Relaxed structures from a DFT study of an ordered monolayer of the carboxylic acid C13H26O2 (R-COOH → RCOO* + ½ H2, R = dodecyl) on bare Cu(100)

They can include metastable forms, forms that only their symmetry keeps from distorting, and reference structures, such as a clean host or a free molecule. Many lattices were held, and may come from another functional. Learned potentials proposed many of the starting structures, and made any amorphous part.

A slab (26 C, 24 Cu, 50 H and 4 O atoms), relaxed in rev-vdW-DF2 with the first 12 atoms held:
104
Lattice="2.5175 7.5525 0 -5.035 0 0 0 0 42" pbc="T T F"
Cu -3.776 1.259 1
Cu -1.259 1.259 1
Cu -1.259 3.776 1
Cu 1.259 3.776 1
Cu -1.259 6.294 1
Cu 1.259 6.294 1
Cu -2.518 0 2.78
Cu 0 0 2.78
Cu -2.518 2.518 2.78
Cu 0 2.518 2.78
Cu -2.517 5.035 2.78
Cu 0 5.035 2.78
Cu -3.759 1.253 4.636
Cu -1.273 1.259 4.636
Cu -3.758 3.777 4.634
Cu -1.274 3.786 4.644
Cu -1.24 6.285 4.649
Cu 1.233 6.294 4.638
Cu -0.012 0.026 6.388
Cu 0.016 2.488 6.384
Cu -2.513 5.091 6.448
Cu -2.495 2.54 6.49
Cu -0.02 4.969 6.468
Cu -0.015 7.526 6.514
O -2.739 5.498 8.349
O -2.572 2.412 8.449
O 0.215 4.598 8.383
O -2.533 0.143 8.485
C 1.262 5.057 8.954
C -2.578 1.286 9.051
C 1.247 5.119 10.464
C -2.611 1.33 10.562
H -0.699 2.339 10.691
H 0.603 5.984 10.716
H -1.887 6.111 10.663
H 0.704 4.232 10.835
H -3.091 0.413 10.941
H -0.603 0.582 10.919
H -3.225 2.194 10.864
H -1.807 4.372 10.887
C -2.42 5.26 11.124
C -1.205 1.476 11.165
C -2.537 5.454 12.636
C -1.283 1.674 12.68
H 1.887 6.354 12.842
H -1.893 2.574 12.89
H 0.634 2.649 12.925
H -0.617 6.416 12.904
H -1.838 0.828 13.13
H -3.102 4.609 13.079
H -4.36 0.905 13.203
H -0.589 4.676 13.183
C 0.067 1.813 13.378
C -1.195 5.586 13.355
C -0.073 2.056 14.882
C -1.34 5.831 14.857
H -0.684 2.963 15.049
H -1.951 6.739 15.023
H -3.196 3.031 15.149
H 0.573 6.804 15.128
H -0.646 1.224 15.336
H -1.915 5 15.312
H 0.603 5.068 15.436
H -3.164 1.294 15.457
C -3.774 2.205 15.609
C -0.007 5.98 15.588
C -3.932 2.471 17.106
C -0.164 6.247 17.085
H -0.777 7.156 17.233
H 0.488 3.38 17.255
H -2.028 3.459 17.382
H 1.743 7.229 17.358
H -0.742 5.422 17.546
H 0.527 1.645 17.567
H -1.989 1.724 17.697
H 1.777 5.495 17.676
C -2.604 2.632 17.843
C 1.164 6.405 17.821
C -2.771 2.903 19.338
C 0.999 6.678 19.316
H -2.132 0.036 19.458
H -3.387 3.811 19.48
H -4.648 0.11 19.595
H -0.869 3.893 19.62
H -3.349 2.077 19.797
H 0.419 5.855 19.776
H -0.828 2.16 19.937
H -2.096 5.93 19.916
C -1.446 3.067 20.08
C -2.711 6.839 20.057
C -1.614 3.34 21.576
C 2.158 7.116 21.552
H -0.97 0.474 21.688
H -2.227 4.249 21.712
H -3.466 0.539 21.842
H 0.313 4.316 21.867
H -2.193 2.518 22.035
H 1.578 6.296 22.014
H 0.322 2.58 22.234
H -0.94 6.356 22.208
C -0.283 3.498 22.306
C -1.544 7.274 22.281
H -1.686 7.5 23.35
H -0.426 3.724 23.374

A slab (26 C, 24 Cu, 50 H and 4 O atoms), relaxed in rev-vdW-DF2 with the first 12 atoms held:
104
Lattice="2.5175 7.5525 0 -5.035 0 0 0 0 42" pbc="T T F"
Cu -3.776 1.259 1
Cu -1.259 1.259 1
Cu -1.259 3.776 1
Cu 1.259 3.776 1
Cu -1.259 6.294 1
Cu 1.259 6.294 1
Cu -2.518 0 2.78
Cu 0 0 2.78
Cu -2.518 2.518 2.78
Cu 0 2.518 2.78
Cu -2.517 5.035 2.78
Cu 0 5.035 2.78
Cu -3.758 1.253 4.634
Cu -1.274 1.259 4.636
Cu -3.757 3.779 4.634
Cu -1.275 3.786 4.646
Cu 1.235 6.293 4.64
Cu -1.241 6.284 4.651
Cu -0.011 0.027 6.383
Cu 0.018 2.488 6.382
Cu -2.493 2.539 6.49
Cu -0.018 4.968 6.468
Cu -2.514 5.092 6.456
Cu -0.013 7.524 6.512
O -2.589 2.402 8.446
O 0.202 4.586 8.382
O -2.747 5.474 8.364
O -2.519 0.135 8.486
C 1.247 5.041 8.96
C -2.583 1.277 9.05
C 1.215 5.111 10.471
C -2.63 1.327 10.561
H -0.735 2.364 10.689
H 0.558 5.969 10.71
H -1.929 6.12 10.674
H 0.68 4.219 10.84
H -3.095 0.403 10.942
H -3.263 2.181 10.853
H -1.838 4.387 10.934
H -0.616 0.613 10.953
C -2.461 5.274 11.145
C -1.233 1.503 11.175
C -1.327 1.729 12.685
C -2.595 5.496 12.653
H 1.815 6.392 12.835
H -1.948 2.625 12.874
H 0.575 2.731 12.932
H -0.692 6.492 12.919
H -1.878 0.885 13.147
H -3.152 4.653 13.107
H -4.399 0.992 13.236
H -0.64 4.757 13.227
C 0.015 1.894 13.393
C -1.261 5.66 13.38
C -0.14 2.157 14.892
C -1.419 5.928 14.877
H -0.765 3.057 15.043
H -2.04 6.833 15.024
H 0.482 6.923 15.146
H -3.279 3.162 15.162
H -1.99 5.099 15.341
H -0.705 1.323 15.354
H -3.225 1.43 15.492
H 0.527 5.192 15.48
C -3.849 2.334 15.628
C -0.092 6.1 15.615
C -4.021 2.616 17.121
C -0.262 6.387 17.107
H -0.886 7.292 17.239
H 0.389 3.52 17.254
H -2.128 3.625 17.401
H 1.631 7.398 17.384
H 0.443 1.789 17.587
H -0.833 5.562 17.577
H -2.075 1.894 17.735
H 1.687 5.668 17.72
C -2.7 2.798 17.866
C 1.06 6.571 17.851
C 0.878 6.856 19.341
C -2.883 3.082 19.357
H -2.267 0.206 19.469
H -3.511 3.985 19.484
H -4.785 0.316 19.632
H -0.995 4.095 19.65
H -3.457 2.255 19.819
H 0.305 6.029 19.805
H -0.941 2.365 19.987
H -2.213 6.14 19.972
C -1.569 3.267 20.113
C 2.193 7.042 20.096
C -1.761 3.556 21.602
C 2.004 7.333 21.585
H -1.135 0.687 21.702
H -2.381 4.463 21.719
H -3.629 0.77 21.884
H 0.159 4.54 21.909
H 1.425 6.513 22.048
H -2.343 2.736 22.062
H 0.165 2.812 22.306
H -1.101 6.595 22.286
C -1.71 7.511 22.331
C -0.442 3.729 22.352
H -4.387 0.205 23.393
H -0.604 3.973 23.414

A slab (26 C, 24 Cu, 50 H and 4 O atoms), relaxed in rev-vdW-DF2 with the first 12 atoms held:
104
Lattice="2.5175 7.5525 0 -5.035 0 0 0 0 42" pbc="T T F"
Cu -3.776 1.259 1
Cu -1.259 1.259 1
Cu -1.259 3.776 1
Cu 1.259 3.776 1
Cu -1.259 6.294 1
Cu 1.259 6.294 1
Cu -2.518 0 2.78
Cu 0 0 2.78
Cu -2.518 2.518 2.78
Cu 0 2.518 2.78
Cu -2.517 5.035 2.78
Cu 0 5.035 2.78
Cu -1.277 3.759 4.615
Cu 1.244 3.767 4.613
Cu -1.232 6.305 4.632
Cu 1.271 6.315 4.636
Cu -3.773 1.259 4.66
Cu -1.269 1.258 4.677
Cu -2.513 5.061 6.331
Cu -0.058 2.486 6.419
Cu -0.003 5.043 6.435
Cu -2.566 2.532 6.518
Cu -2.463 7.54 6.529
Cu 0.067 7.525 6.474
O 0.004 3.7 8.052
O -0.016 7.274 8.429
O -4.719 0.319 8.472
O -2.918 3.006 8.475
C 1.035 3.556 8.83
C -3.591 0.103 9.031
H 0.328 5.048 10.147
C 0.857 4.082 10.234
C -3.518 0.312 10.531
H -1.596 1.289 10.567
H -2.248 4.976 10.564
H 0.142 3.399 10.734
H -4.147 1.186 10.767
H 1 7.124 10.908
H -2.328 3.27 10.985
C -2.893 4.215 11.041
H -1.514 7.005 11.005
C -2.115 0.478 11.109
C -3.153 4.577 12.503
C -2.174 0.766 12.611
H 1.291 5.511 12.565
H -2.794 1.667 12.786
H -0.276 1.793 12.802
H -1.246 5.53 12.859
H 1.249 3.794 12.968
H -0.191 0.062 13.132
H -0.194 7.493 13.12
H -1.266 3.804 13.216
C -0.819 0.959 13.289
C -1.866 4.73 13.309
C -0.945 1.239 14.787
C -2.089 5.038 14.789
H -1.572 2.138 14.942
H -2.696 5.957 14.892
H -4.085 2.259 15.028
H -0.185 6.012 15.103
H -2.691 4.229 15.247
H -1.498 0.408 15.267
H -4.016 0.526 15.353
H -0.171 4.282 15.442
C 0.392 1.426 15.501
C -0.781 5.198 15.561
C 0.239 1.7 16.998
C -0.973 5.49 17.048
H -0.384 2.603 17.146
H -1.587 6.403 17.171
H -2.899 2.705 17.266
H 0.928 6.478 17.342
H -0.327 0.87 17.465
H -1.56 4.672 17.512
H -2.845 0.972 17.588
C -3.467 1.876 17.731
H 0.96 4.745 17.669
C 0.345 5.656 17.802
C -3.636 2.149 19.225
C 0.163 5.935 19.293
H 0.778 3.054 19.366
H -0.451 6.846 19.425
H -1.739 3.148 19.511
H 2.065 6.92 19.589
H -4.21 1.321 19.685
H -1.692 1.414 19.83
H -0.423 5.114 19.751
H -2.938 5.187 19.912
C -2.314 2.319 19.97
C 1.481 6.097 20.047
C -2.487 2.593 21.465
C 1.3 6.376 21.54
H -3.104 3.499 21.601
H 0.688 7.287 21.667
H -0.565 3.577 21.761
H -1.807 7.346 21.844
H -3.064 1.768 21.924
H 0.714 5.557 21.997
H -0.549 1.842 22.127
C -1.158 2.757 22.198
H -1.809 5.613 22.223
C -2.411 6.534 22.282
H -1.305 2.981 23.267
H -2.564 6.768 23.348

A slab (26 C, 28 Cu, 50 H and 4 O atoms), relaxed in rev-vdW-DF2 with the first 14 atoms held:
108
Lattice="-7.5525 2.5175 0 -2.5175 -5.035 0 0 0 42" pbc="T T F"
Cu -3.776 -3.776 1
Cu -8.811 -1.259 1
Cu -6.294 -1.259 1
Cu -3.776 -1.259 1
Cu -1.259 -1.259 1
Cu -6.294 1.259 1
Cu -3.776 1.259 1
Cu -7.553 -2.517 2.78
Cu -5.035 -2.518 2.78
Cu -2.518 -2.518 2.78
Cu -7.553 0 2.78
Cu -5.035 0 2.78
Cu -2.518 0 2.78
Cu 0 0 2.78
Cu -3.784 -3.786 4.63
Cu -8.818 -1.271 4.617
Cu -6.286 -1.268 4.626
Cu -3.764 -1.251 4.646
Cu -1.268 -1.235 4.652
Cu -3.8 1.247 4.662
Cu -6.271 1.273 4.651
Cu -7.554 0.024 6.327
Cu -5.019 -2.526 6.367
Cu -2.52 -2.506 6.449
Cu -7.515 -2.514 6.513
Cu -5.087 -0.041 6.517
Cu -2.528 -0.007 6.492
Cu -7.548 2.48 6.477
O -2.345 -3.813 8.103
O -7.762 -1.953 8.442
O -2.688 0.17 8.441
O -4.95 -0.014 8.489
C -8.782 -1.278 8.774
C -3.815 0.179 9.041
H -8.47 0.659 9.504
C -8.715 -0.33 9.95
H -2.176 -2.742 10.372
H -4.899 -2.979 10.55
H -6.723 -0.922 10.522
C -3.804 0.434 10.536
H -1.657 0.461 10.761
H -4.69 1.048 10.773
C -7.682 -0.691 11.017
H -3.968 -0.545 11.029
C -5.04 -3.954 11.054
H -8.003 -1.613 11.541
H -7.065 1.319 11.513
C -7.487 0.436 12.035
H -0.915 -1.759 12.436
C -5.059 -3.764 12.569
H -3.577 -2.186 12.643
H -2.911 -3.816 12.835
H -5.625 -0.368 12.799
H -5.912 -3.118 12.856
C -3.764 -3.169 13.122
H -2.723 0.292 13.058
C -6.573 0.042 13.198
H -8.306 -3.014 13.582
H -7.045 -0.784 13.765
C -6.259 1.195 14.152
C -3.782 -2.995 14.639
H -7.204 1.606 14.561
H -2.307 -1.414 14.737
H -1.635 -3.043 14.91
H -4.637 -2.35 14.925
H -4.405 0.359 14.893
H -3.969 -3.978 15.115
C -2.491 -2.403 15.202
C -5.339 0.79 15.305
H -7.027 -2.279 15.662
H -5.818 -0.022 15.887
C -7.507 -3.091 16.245
H -8.439 -2.658 16.659
C -2.512 -2.249 16.722
H -1.045 -0.662 16.835
H -5.652 -3.933 16.98
H -3.371 -1.614 17.015
H -7.918 0.229 17
H -2.693 -3.24 17.185
C -1.225 -1.655 17.294
C -6.584 -3.499 17.393
H -5.742 -1.539 17.747
H -4.548 0.726 17.977
C -6.233 -2.343 18.33
H -7.166 -1.902 18.733
C -1.252 -1.511 18.815
H -9.854 -2.444 18.939
H -4.387 -3.184 19.089
H -2.113 -0.879 19.108
H -6.66 0.964 19.106
H -1.435 -2.505 19.27
C -7.522 1.598 19.396
C -5.323 -2.748 19.49
H -4.477 -0.793 19.843
H -5.809 -3.555 20.074
C -4.979 -1.588 20.426
H -5.916 -1.141 20.809
C -7.554 1.745 20.917
H -8.579 -1.704 21.053
H -3.139 -2.432 21.24
H -0.86 -0.137 21.202
H -5.397 1.692 21.248
H -7.741 0.755 21.375
C -8.78 -2.7 21.484
C -4.091 -2.005 21.597
H -4.588 -2.77 22.216
H -3.849 -1.151 22.249
H -8.827 -2.587 22.578

A slab (26 C, 28 Cu, 50 H and 4 O atoms), relaxed in rev-vdW-DF2 with the first 14 atoms held:
108
Lattice="-7.5525 2.5175 0 -2.5175 -5.035 0 0 0 42" pbc="T T F"
Cu -3.776 -3.776 1
Cu -8.811 -1.259 1
Cu -6.294 -1.259 1
Cu -3.776 -1.259 1
Cu -1.259 -1.259 1
Cu -6.294 1.259 1
Cu -3.776 1.259 1
Cu -7.553 -2.517 2.78
Cu -5.035 -2.518 2.78
Cu -2.518 -2.518 2.78
Cu -7.553 0 2.78
Cu -5.035 0 2.78
Cu -2.518 0 2.78
Cu 0 0 2.78
Cu -3.783 -3.786 4.63
Cu -8.817 -1.27 4.617
Cu -6.284 -1.265 4.624
Cu -3.762 -1.248 4.645
Cu -1.266 -1.235 4.652
Cu -3.799 1.248 4.661
Cu -6.27 1.274 4.652
Cu -7.551 0.024 6.327
Cu -5.019 -2.523 6.363
Cu -2.519 -2.504 6.448
Cu -7.512 -2.514 6.509
Cu -5.084 -0.038 6.52
Cu -2.528 -0.004 6.491
Cu -7.546 2.482 6.479
O -2.346 -3.811 8.108
O -7.758 -1.949 8.435
O -2.683 0.154 8.439
O -4.944 -0.017 8.492
C -8.779 -1.279 8.772
C -3.807 0.162 9.044
H -8.461 0.652 9.513
C -8.704 -0.34 9.954
H -2.161 -2.751 10.385
H -6.707 -0.927 10.502
C -3.789 0.393 10.543
H -4.927 -2.983 10.581
H -1.639 0.471 10.732
H -4.685 0.982 10.799
C -7.663 -0.709 11.009
H -3.925 -0.597 11.021
C -5.032 -3.976 11.059
H -7.974 -1.641 11.522
H -7.05 1.296 11.525
C -7.463 0.404 12.04
H -8.442 0.72 12.453
C -5.027 -3.829 12.58
H -3.583 -2.216 12.658
H -2.874 -3.831 12.813
H -5.596 -0.408 12.777
H -5.892 -3.216 12.901
H -2.652 0.209 13.044
C -3.739 -3.21 13.123
C -6.539 0 13.189
H -8.266 -3.06 13.577
H -7.006 -0.83 13.755
C -6.213 1.146 14.148
C -3.737 -3.061 14.644
H -7.152 1.555 14.569
H -2.28 -1.462 14.736
H -1.588 -3.084 14.897
H -4.351 0.304 14.865
H -4.599 -2.436 14.952
H -3.901 -4.055 15.106
C -2.449 -2.455 15.199
C -5.279 0.735 15.288
H -6.953 -2.339 15.643
H -5.754 -0.077 15.873
C -7.435 -3.148 16.228
H -8.363 -2.711 16.647
C -2.458 -2.306 16.72
H -0.987 -0.721 16.827
H -5.582 -4.002 16.955
H -3.315 -1.672 17.021
H -7.863 0.168 16.981
H -2.636 -3.298 17.181
C -1.166 -1.715 17.284
C -6.51 -3.563 17.372
H -5.656 -1.607 17.724
H -4.476 0.665 17.957
C -6.149 -2.409 18.308
H -7.078 -1.964 18.715
C -1.181 -1.577 18.805
H -9.767 -2.523 18.935
H -4.309 -3.268 19.063
H -2.032 -0.936 19.106
H -6.586 0.878 19.079
H -1.372 -2.57 19.258
C -7.44 1.515 19.382
C -5.238 -2.819 19.466
H -4.376 -0.867 19.795
H -5.731 -3.616 20.057
C -4.877 -1.655 20.39
H -5.807 -1.198 20.779
C -7.461 1.643 20.906
H -8.46 -1.831 21.054
H -3.038 -2.513 21.191
H -0.757 -0.231 21.204
H -5.305 1.553 21.231
H -7.662 0.65 21.351
C -8.677 -2.828 21.475
C -3.979 -2.068 21.555
H -4.478 -2.818 22.192
H -3.716 -1.208 22.192
H -8.72 -2.726 22.57

A slab (26 C, 28 Cu, 50 H and 4 O atoms), relaxed in rev-vdW-DF2 with the first 14 atoms held:
108
Lattice="-7.5525 2.5175 0 -2.5175 -5.035 0 0 0 42" pbc="T T F"
Cu -3.776 -3.776 1
Cu -8.811 -1.259 1
Cu -6.294 -1.259 1
Cu -3.776 -1.259 1
Cu -1.259 -1.259 1
Cu -6.294 1.259 1
Cu -3.776 1.259 1
Cu -7.553 -2.517 2.78
Cu -5.035 -2.518 2.78
Cu -2.518 -2.518 2.78
Cu -7.553 0 2.78
Cu -5.035 0 2.78
Cu -2.518 0 2.78
Cu 0 0 2.78
Cu -6.302 -1.29 4.606
Cu -3.765 -1.262 4.645
Cu -1.27 -1.259 4.61
Cu -6.287 1.285 4.635
Cu -6.277 -3.774 4.655
Cu -3.778 -3.75 4.657
Cu -8.831 -1.284 4.657
Cu -7.511 -0.035 6.332
Cu -5.053 0.013 6.379
Cu -0.021 -0.039 6.45
Cu -5.047 -2.473 6.456
Cu -2.495 -2.537 6.48
Cu -2.566 0.023 6.464
Cu -7.601 -2.543 6.559
O -1.383 -0.135 8.134
O -1.97 -2.309 8.383
O -5.132 -2.152 8.384
O -7.363 -2.54 8.549
C -1.374 -1.261 8.777
C -6.212 -2.299 9.049
H -7.122 0.724 9.689
C -8.09 1.152 10.027
H -2.238 -4.402 10.163
C -6.101 -2.187 10.557
H -3.953 -1.976 10.644
H -4.826 -0.441 10.609
H -8.556 0.383 10.666
C -0.268 -0.08 10.805
H -6.114 -3.224 10.95
H -7.019 -1.708 10.936
C -4.845 -1.461 11.042
H -1.225 0.404 11.077
H -6.088 1.583 11.766
C -7.021 2.102 12.065
H -8.626 -0.989 12.366
C -4.78 -1.384 12.566
H -2.627 -1.193 12.698
H -3.491 0.352 12.699
H -7.59 1.366 12.669
H -4.822 -2.41 12.984
C -9.181 -1.746 12.955
H -5.678 -0.861 12.952
C -3.528 -0.684 13.093
H -2.552 -3.762 13.304
H -7.427 -2.692 13.789
C -8.333 -2.169 14.155
H -7.366 -0.258 14.474
C -3.464 -0.645 14.619
H -6.376 2.117 14.749
H -4.69 -3.952 14.793
H -1.313 -0.465 14.771
H -3.51 -1.681 15.01
H -4.365 -0.131 15.009
C -7.912 -1.019 15.067
C -2.214 0.041 15.168
H -8.812 -0.51 15.464
H -6.134 -1.992 15.82
C -7.031 -1.483 16.227
H -6.05 0.416 16.575
C -2.159 0.052 16.695
H -7.575 -2.25 16.813
H -2.525 -4.829 16.868
H -3.368 -3.272 16.89
H -2.216 -0.991 17.068
H -3.058 0.566 17.088
C -6.592 -0.355 17.159
C -3.424 -4.315 17.26
H -7.486 0.149 17.574
H -4.807 -1.338 17.887
C -5.703 -0.838 18.304
H -4.724 1.056 18.675
C -3.381 -4.31 18.787
H -6.244 -1.614 18.882
H -2.081 -2.595 18.996
H -8.783 -1.629 18.981
H -4.284 -3.799 19.174
H -0.922 -0.318 19.157
C -5.267 0.28 19.25
C -2.137 -3.639 19.365
H -6.164 0.781 19.664
H -3.478 -0.688 19.976
C -4.381 -0.207 20.397
H -5.948 -3.324 20.815
C -2.104 -3.635 20.894
H -4.914 -0.997 20.959
H -7.499 -0.874 21.114
H -8.41 0.654 21.139
H -3.026 -3.157 21.274
H -9.68 -2.161 21.26
C -3.974 0.915 21.351
C -8.432 -0.4 21.462
H -4.86 1.376 21.819
H -3.318 0.549 22.157
H -8.424 -0.414 22.563

A slab (13 C, 16 Cu, 25 H and 2 O atoms), relaxed in rev-vdW-DF2 with the first 8 atoms held:
56
Lattice="5.035 0 0 0 5.035 0 0 0 42" pbc="T T F"
Cu 1.259 1.259 1
Cu 3.776 1.259 1
Cu 1.259 3.776 1
Cu 3.776 3.776 1
Cu 0 0 2.78
Cu 2.518 0 2.78
Cu 0 2.518 2.78
Cu 2.518 2.518 2.78
Cu 3.785 1.248 4.647
Cu 1.261 3.793 4.626
Cu 3.776 3.789 4.624
Cu 1.248 1.237 4.66
Cu 2.5 2.529 6.334
Cu 0.018 0.015 6.467
Cu 2.53 0.06 6.545
Cu 0.003 2.476 6.453
O 4.884 3.811 8.085
O 2.791 4.55 8.504
C 3.779 3.799 8.768
H 0.409 1.629 9.487
H 2.965 2.003 9.512
C 3.658 2.787 9.884
C 4.972 2.157 10.337
H 0.643 2.957 10.629
H 3.128 3.271 10.722
H 1.572 0.086 11.186
H 4.098 0.369 11.188
C 4.775 1.186 11.501
C 1.051 0.597 12.02
H 1.72 1.422 12.336
H 4.254 1.702 12.332
H 0.213 3.823 12.87
H 2.732 3.608 12.952
C 0.857 4.666 13.189
C 2.165 4.118 13.757
H 0.297 0.142 13.998
H 2.806 4.961 14.083
H 1.326 2.306 14.593
H 3.839 2.093 14.689
C 1.964 3.149 14.922
C 3.271 2.603 15.494
H 1.397 3.657 15.726
H 3.91 3.446 15.82
H 2.43 0.792 16.328
H 4.943 0.582 16.441
C 3.066 1.636 16.66
C 4.37 1.093 17.24
H 2.494 2.145 17.461
H 5.004 1.937 17.572
H 3.534 4.316 18.072
H 1.033 4.122 18.217
C 4.16 0.128 18.407
C 0.435 4.635 18.989
H 3.581 0.637 19.199
H 1.052 0.423 19.386
H 0.26 3.919 19.808

A slab (13 C, 16 Cu, 25 H and 2 O atoms), relaxed in rev-vdW-DF2 with the first 8 atoms held:
56
Lattice="5.035 0 0 0 5.035 0 0 0 42" pbc="T T F"
Cu 1.259 1.259 1
Cu 3.776 1.259 1
Cu 1.259 3.776 1
Cu 3.776 3.776 1
Cu 0 0 2.78
Cu 2.518 0 2.78
Cu 0 2.518 2.78
Cu 2.518 2.518 2.78
Cu 3.785 1.249 4.646
Cu 1.262 3.796 4.627
Cu 3.775 3.791 4.625
Cu 1.247 1.238 4.658
Cu 2.5 2.52 6.333
Cu 0.002 2.491 6.45
Cu 0.017 0.029 6.465
Cu 2.528 0.05 6.543
O 4.889 3.834 8.084
O 2.788 4.548 8.504
C 3.788 3.813 8.771
H 0.444 1.662 9.479
H 2.999 2.013 9.526
C 3.687 2.804 9.892
C 5.013 2.189 10.333
H 0.679 2.997 10.612
H 3.159 3.284 10.734
H 1.644 0.138 11.167
H 4.167 0.393 11.198
C 4.839 1.219 11.502
C 1.128 0.647 12.006
H 1.792 1.479 12.31
H 4.322 1.731 12.338
H 2.848 3.686 12.925
H 0.323 3.865 12.871
C 0.96 4.717 13.18
C 2.281 4.186 13.735
H 0.404 0.189 13.994
H 2.913 0.001 14.058
H 1.474 2.36 14.574
H 3.987 2.176 14.651
C 2.104 3.211 14.899
C 3.423 2.681 15.46
H 1.535 3.709 15.71
H 4.055 3.532 15.778
H 2.612 0.861 16.305
H 0.094 0.685 16.392
C 3.24 1.713 16.629
C 4.556 1.186 17.198
H 2.67 2.216 17.435
H 0.148 2.038 17.525
H 3.754 4.395 18.035
H 1.255 4.235 18.152
C 4.372 0.215 18.365
C 0.661 4.742 18.931
H 3.794 0.715 19.164
H 1.271 0.54 19.317
H 0.508 4.026 19.754

A slab (13 C, 16 Cu, 25 H and 2 O atoms), relaxed in rev-vdW-DF2 with the first 8 atoms held:
56
Lattice="2.5175 5.035 0 -5.035 0 0 0 0 42" pbc="T T F"
Cu -3.776 1.259 1
Cu -1.259 1.259 1
Cu -1.259 3.776 1
Cu 1.259 3.776 1
Cu -2.518 0 2.78
Cu 0 0 2.78
Cu -2.518 2.518 2.78
Cu 0 2.518 2.78
Cu -1.24 1.244 4.646
Cu -1.259 3.797 4.636
Cu 1.254 3.789 4.623
Cu -3.792 1.238 4.667
Cu -2.499 2.504 6.336
Cu -0.009 0.024 6.532
Cu -2.535 0.058 6.482
Cu -0.004 2.503 6.45
O 0.136 3.832 8.082
O -2.767 4.464 8.479
C 1.25 3.762 8.753
H -1.798 1.936 9.498
H 0.69 1.883 9.55
C 1.275 2.759 9.883
C -2.374 2.331 10.356
H -1.814 3.213 10.719
H 0.697 3.2 10.718
H -3.014 0.389 11.049
H -0.504 0.405 11.247
C -2.481 1.273 11.455
C -1.142 0.83 12.045
H -3.121 1.659 12.272
H -0.6 1.718 12.428
H 0.658 3.966 12.804
H -1.856 3.956 13.013
C 1.213 4.851 13.178
C -2.506 4.386 13.799
H -1.947 0.252 13.968
H -4.476 0.228 14.198
H -3.251 2.484 14.514
H -0.741 2.452 14.772
C -2.701 3.359 14.916
C -1.397 2.882 15.554
H 1.679 3.789 15.698
H -0.848 3.753 15.962
H -2.159 0.981 16.251
H 0.352 0.944 16.529
C -1.609 1.85 16.664
C -0.312 1.364 17.309
H -2.267 2.279 17.443
H 0.233 2.229 17.735
H 1.435 4.494 17.977
H -1.078 4.431 18.282
C -0.533 0.319 18.404
C -1.75 4.867 19.039
H -1.193 0.743 19.183
H -3.726 0.664 19.518
H -1.933 4.099 19.808
